Relaxed surfaces of Ti6GaSn (P-6m2)

Miller indices refer to the conventional cell with roughly a = 5.7 Å, c = 4.7 Å. A slab's termination, or an adsorbate's site, needn't be the most stable one. Unless it was free, the lattice is the bulk crystal's, which may come from another functional.

A (0001) slab (3 Ga, 3 Sn and 18 Ti atoms), relaxed in PBEsol with the first 8 atoms held:
24
Lattice="5.7377 0 0 -2.8688 4.969 0 0 0 26.3389" pbc="T T F"
Ga 0 0 12.006
Ti 2.869 0.009 12.006
Ti 1.442 2.48 12.006
Ti 4.295 2.48 12.006
Ti 1.415 0.817 14.333
Ti 4.323 0.817 14.333
Sn 0 3.313 14.333
Ti 2.869 3.335 14.333
Ga 0 0 7.35
Ti -1.413 2.497 7.389
Ti 1.413 2.497 7.389
Ti 0 4.945 7.389
Ti 1.43 0.825 9.629
Ti 4.308 0.825 9.629
Ti 2.869 3.318 9.629
Sn 0 3.313 9.695
Ga 0 0 16.6
Ti -1.425 2.49 16.711
Ti 1.425 2.49 16.711
Ti 0 4.958 16.711
Ti 1.355 0.782 18.821
Ti 4.383 0.782 18.821
Ti 2.869 3.405 18.821
Sn 0 3.313 19.303

A (10-10) slab (3 Ga, 3 Sn and 18 Ti atoms), relaxed in PBEsol with the first 8 atoms held:
24
Lattice="4.6555 0 0 0 5.7377 0 0 0 27.9735" pbc="T T F"
Sn 2.328 0 12.342
Ti 2.328 2.869 12.319
Ti 0 1.442 13.175
Ti 0 4.295 13.175
Ti 2.328 1.415 14.838
Ti 2.328 4.323 14.838
Ti 0 2.869 15.645
Ga 0 0 15.654
Sn 2.328 2.869 7.207
Ti 2.328 0 7.548
Ti 0 1.469 8.259
Ti 0 4.268 8.259
Ti 2.328 1.491 9.876
Ti 2.328 4.247 9.876
Ti 0 0 10.649
Ga 0 2.869 10.689
Ti 2.328 0 17.266
Sn 2.328 2.869 17.344
Ti 0 1.381 18.122
Ti 0 4.357 18.122
Ti 2.328 1.397 19.818
Ti 2.328 4.341 19.818
Ga 0 2.869 20.51
Ti 0 0 20.655

A (20-21) slab (5 Ga, 5 Sn and 30 Ti atoms), relaxed in PBEsol with the first 8 atoms held:
40
Lattice="5.7377 0 0 2.8688 10.554 0 0 0 23.8511" pbc="T T F"
Ti 1.442 0.596 11.746
Ti 4.295 0.596 11.746
Ga 2.869 5.875 11.742
Ti 5.738 5.879 11.734
Sn 5.738 3.042 12.107
Ti 2.869 3.052 12.087
Ti 4.283 8.313 12.117
Ti 7.192 8.313 12.117
Ti 2.869 8.19 7.439
Ti 1.451 2.879 7.493
Ti 4.287 2.879 7.493
Sn 2.869 5.369 7.495
Ga 5.738 8.316 7.461
Ti 1.423 0.079 7.769
Ti 4.315 0.079 7.769
Ti 5.738 5.449 7.835
Ti 5.738 1.799 9.535
Ti 4.278 7.041 9.531
Ti 7.198 7.041 9.531
Ga 2.869 1.765 9.555
Ti 1.472 4.214 9.879
Ti 4.266 4.214 9.879
Sn 2.869 9.502 9.928
Ti 5.738 9.543 9.93
Ti 1.48 4.701 13.923
Ti 4.258 4.701 13.923
Ga 2.869 9.973 13.924
Ti 5.738 9.948 13.981
Ti 2.869 7.14 14.243
Ti 1.422 1.807 14.325
Ti 4.315 1.807 14.325
Sn 5.738 7.118 14.322
Ga 5.738 3.526 16.025
Ti 4.213 8.828 16.034
Ti 7.262 8.828 16.034
Ti 2.869 3.394 16.107
Ti 5.738 0.757 16.368
Ti 4.244 5.847 16.36
Ti 7.231 5.847 16.36
Sn 2.869 0.59 16.712

A (30-31) slab (7 Ga, 7 Sn and 42 Ti atoms), relaxed in PBEsol with the first 24 atoms held:
56
Lattice="5.7377 0 0 2.8688 14.8242 0 0 0 24.8756" pbc="T T F"
Ti 4.311 7.938 10.497
Ti 7.164 7.938 10.497
Sn 2.869 10.41 10.493
Ti 5.738 10.418 10.471
Ga 2.869 2.721 11.273
Ti 5.738 2.724 11.264
Ti 1.454 5.188 11.284
Ti 4.283 5.188 11.284
Ti 5.738 14.804 12.032
Ti 4.311 12.324 12.057
Ti 7.164 12.324 12.057
Sn 2.869 14.797 12.053
Ga 2.869 7.107 12.833
Ti 5.738 7.11 12.825
Ti 4.283 9.574 12.844
Ti 7.192 9.574 12.844
Ti 1.442 1.886 13.618
Ti 4.295 1.886 13.618
Ti 2.869 4.366 13.592
Sn 5.738 4.359 13.614
Ga 2.869 11.493 14.394
Ti 5.738 11.496 14.385
Ti 4.283 13.96 14.405
Ti 7.192 13.96 14.405
Sn 2.869 1.68 7.213
Ti 4.349 13.969 7.49
Ti 7.126 13.969 7.49
Ti 5.738 1.436 7.668
Ti 2.869 8.757 8.248
Ga 5.738 8.894 8.207
Ti 4.287 11.231 8.194
Ti 7.188 11.231 8.194
Sn 2.869 5.984 8.762
Ti 1.456 3.489 9.006
Ti 4.282 3.489 9.006
Ti 5.738 6.185 8.962
Ti 1.534 0.779 9.75
Ti 4.204 0.779 9.75
Ga 5.738 13.125 9.714
Ti 2.869 13.216 9.662
Ti 1.479 6.27 15.119
Ti 4.258 6.27 15.119
Ti 2.869 8.722 15.119
Sn 5.738 8.733 15.198
Ga 5.738 1.054 15.891
Ti 1.455 3.463 15.937
Ti 4.283 3.463 15.937
Ti 2.869 0.913 15.973
Ti 4.214 10.671 16.617
Ti 7.261 10.671 16.617
Ti 2.869 13.174 16.59
Sn 5.738 13.062 16.948
Ti 2.869 5.336 17.438
Ga 5.738 5.385 17.352
Ti 4.253 7.718 17.386
Ti 7.222 7.718 17.386
